Relaxed structures: CdS0.375Se0.5625Te0.0625/ZnSe0.375Te0.625 on ZnTe(001)

Each layer is strained to the substrate's lattice, and an alloy is one quasirandom cell.

Bulk ZnSe0.375Te0.625, strained in its (001) plane (ZnSe0.375Te0.625), relaxed in r2SCAN+rVV10:
{"group": "Pm", "cell": {"a": 8.608, "b": 8.608, "c": 11.438, "beta": 90.0}, "sites": [["Se", "1a", 0.004, 0, 0.4313], ["Se", "1a", 0.4959, 0, 0.432], ["Se", "1a", 0.4961, 0, 0.9434], ["Se", "1b", 0.4954, 0.5, 0.4331], ["Se", "2c", 0.2544, 0.2464, 0.1935], ["Te", "1a", 0.0035, 0, 0.9418], ["Te", "1b", 0.0034, 0.5, 0.4323], ["Te", "1b", 0.0036, 0.5, 0.9429], ["Te", "1b", 0.4963, 0.5, 0.9426], ["Te", "2c", 0.2535, 0.2459, 0.6823], ["Te", "2c", 0.7463, 0.2461, 0.6824], ["Te", "2c", 0.7468, 0.2464, 0.1918], ["Zn", "1a", 0.251, 0, 0.3121], ["Zn", "1a", 0.263, 0, 0.8177], ["Zn", "1a", 0.7367, 0, 0.8213], ["Zn", "1a", 0.7495, 0, 0.3255], ["Zn", "1b", 0.25, 0.5, 0.808], ["Zn", "1b", 0.2621, 0.5, 0.3048], ["Zn", "1b", 0.7368, 0.5, 0.3173], ["Zn", "1b", 0.7497, 0.5, 0.8123], ["Zn", "2c", 0.0015, 0.2372, 0.5541], ["Zn", "2c", 0.0125, 0.2488, 0.0748], ["Zn", "2c", 0.4885, 0.2384, 0.0661], ["Zn", "2c", 0.4981, 0.2486, 0.5459]]}

A superlattice of the two layers (24 Cd, 9 S, 24 Se, 15 Te and 24 Zn atoms), relaxed in r2SCAN:
96
Lattice="8.6083 0 0 0 8.6083 0 0 0 35.1119" pbc="T T T"
Cd 4.27 0.036 0.636
Cd 4.223 4.271 0.589
Cd 0.077 4.22 0.726
Cd 0.022 0.078 0.77
S 2.192 0.041 2.135
S 6.404 0.047 2.075
S 2.198 4.261 2.146
Se 6.406 4.263 2.106
Cd 2.244 6.457 3.466
Cd 6.339 6.532 3.499
Cd 2.186 2.148 3.602
Cd 6.408 2.081 3.638
Se 0.005 2.122 5.119
Te 0 6.474 5.106
Se 4.282 2.126 5.216
Se 4.279 6.481 5.167
Cd 8.599 4.214 6.726
Cd 4.294 4.317 6.71
Cd 0.058 0.075 6.795
Cd 4.228 8.593 6.787
S 2.135 0.008 8.273
Se 6.455 0.007 8.257
Se 2.137 4.296 8.274
Se 6.452 4.294 8.267
Cd 2.08 6.519 9.743
Cd 2.085 2.089 9.756
Cd 6.516 2.147 9.812
Cd 6.518 6.46 9.797
Se 4.286 2.124 11.227
Se 4.285 6.483 11.239
S 0.012 2.129 11.26
S 0.01 6.481 11.256
Cd 0.044 4.309 12.629
Cd 4.259 4.291 12.716
Cd 8.588 8.606 12.709
Cd 4.326 0.014 12.801
S 2.133 0.019 14.115
S 2.132 4.286 14.113
S 6.476 0.021 14.188
Se 6.475 4.287 14.17
Cd 2.13 2.152 15.534
Cd 2.223 6.457 15.464
Cd 6.385 6.511 15.631
Cd 6.486 2.102 15.699
Se 4.247 2.147 17.142
Se 0.073 2.144 17.22
Te 0.067 6.463 17.217
Se 4.241 6.466 17.189
Zn 4.197 0.028 18.467
Zn 4.21 4.281 18.453
Zn 0.143 0.096 18.612
Zn 0.14 4.206 18.595
Te 6.428 0.035 19.912
Te 6.433 4.272 19.908
Se 2.214 0.034 19.968
Se 2.218 4.273 19.952
Zn 2.253 6.455 21.242
Zn 2.214 2.156 21.315
Zn 6.355 6.457 21.352
Zn 6.444 2.154 21.452
Se 0.049 2.154 22.658
Se 4.29 2.155 22.717
Te 0.029 6.456 22.699
Se 4.276 6.456 22.695
Zn 4.29 0.005 24.015
Zn 4.29 4.301 24.017
Zn 0.02 0.121 24.083
Zn 0.02 4.184 24.085
Te 2.18 0.035 25.576
Te 6.435 0.033 25.567
Te 2.18 4.269 25.576
Te 6.434 4.271 25.567
Zn 2.15 6.456 27.029
Zn 2.263 2.152 27.14
Zn 6.458 6.456 27.056
Zn 6.342 2.152 27.155
Te 0.022 2.154 28.561
Se 4.277 2.153 28.572
Te 0.025 6.455 28.57
Te 4.279 6.456 28.558
Zn 4.212 0.097 29.983
Zn 4.209 4.208 29.985
Zn 0.097 0.009 30.082
Zn 0.099 4.296 30.089
Se 2.186 0.028 31.429
Te 6.425 0.027 31.443
Se 2.186 4.274 31.441
Te 6.424 4.276 31.446
Zn 2.251 6.461 32.72
Zn 2.146 2.144 32.802
Zn 6.323 6.456 32.896
Zn 6.465 2.151 32.978
Se 4.253 2.141 34.146
Se 0.049 2.138 34.189
Te 0.035 6.465 34.188
Se 4.238 6.468 34.2
